Relaxed surfaces of MnNi2Pt3 (Cmmm)

Miller indices refer to the conventional cell with roughly a = 3.9 Å, b = 11.6 Å, c = 3.6 Å. A slab's termination, or an adsorbate's site, needn't be the most stable one. Unless it was free, the lattice is the bulk crystal's, which may come from another functional.

A (131) slab (4 Mn, 8 Ni and 12 Pt atoms, net moment 28.3 μB), relaxed in r2SCAN:
24
Lattice="5.3189 0 0 1.1178 7.0244 0 0 0 20.8796" pbc="T T F"
Mn 4.174 2.48 7.066
Ni 0.303 0.099 7.206
Pt 2.903 0.091 7.179
Pt 1.49 2.465 7.184
Pt 5.414 4.836 7.229
Ni 2.765 4.852 7.225
Mn 1.705 0.996 9.333
Pt 4.361 1.016 9.339
Ni 5.605 3.329 9.334
Pt 2.958 3.359 9.376
Pt 1.541 5.663 9.363
Ni 4.208 5.689 9.352
Ni 3.076 1.83 11.528
Pt 0.425 1.856 11.516
Ni 1.68 4.19 11.545
Pt 4.326 4.16 11.503
Pt 2.923 6.503 11.541
Mn 5.579 6.523 11.546
Ni 0.545 0.396 13.674
Pt 3.263 0.404 13.701
Pt 1.87 2.683 13.651
Ni 4.519 2.667 13.655
Pt 5.794 5.054 13.696
Mn 3.11 5.039 13.814

A (131) slab with O added as an adsorbate (4 Mn, 8 Ni, 1 O and 12 Pt atoms, net moment 27.9 μB), relaxed in r2SCAN with the first 12 atoms held:
25
Lattice="5.3189 0 0 1.1178 7.0244 0 0 0 20.8796" pbc="T T F"
Mn 4.174 2.48 5.816
Pt 2.903 0.091 5.929
Pt 1.49 2.465 5.934
Ni 0.303 0.099 5.956
Pt 5.414 4.836 5.979
Ni 2.765 4.852 5.975
Mn 1.705 0.996 8.083
Pt 4.361 1.016 8.089
Ni 5.605 3.329 8.084
Pt 2.958 3.359 8.126
Pt 1.541 5.663 8.113
Ni 4.208 5.689 8.102
Ni 3.09 1.834 10.26
Pt 0.437 1.858 10.267
Ni 1.682 4.185 10.28
Pt 4.332 4.171 10.284
Pt 2.906 6.498 10.32
Mn 5.583 6.514 10.286
Pt 3.319 0.442 12.407
Pt 1.924 2.702 12.369
Ni 4.533 2.688 12.416
Ni 0.623 0.438 12.52
Pt 5.714 4.988 12.465
Mn 3.164 5.044 12.639
O 1.816 5.923 13.597
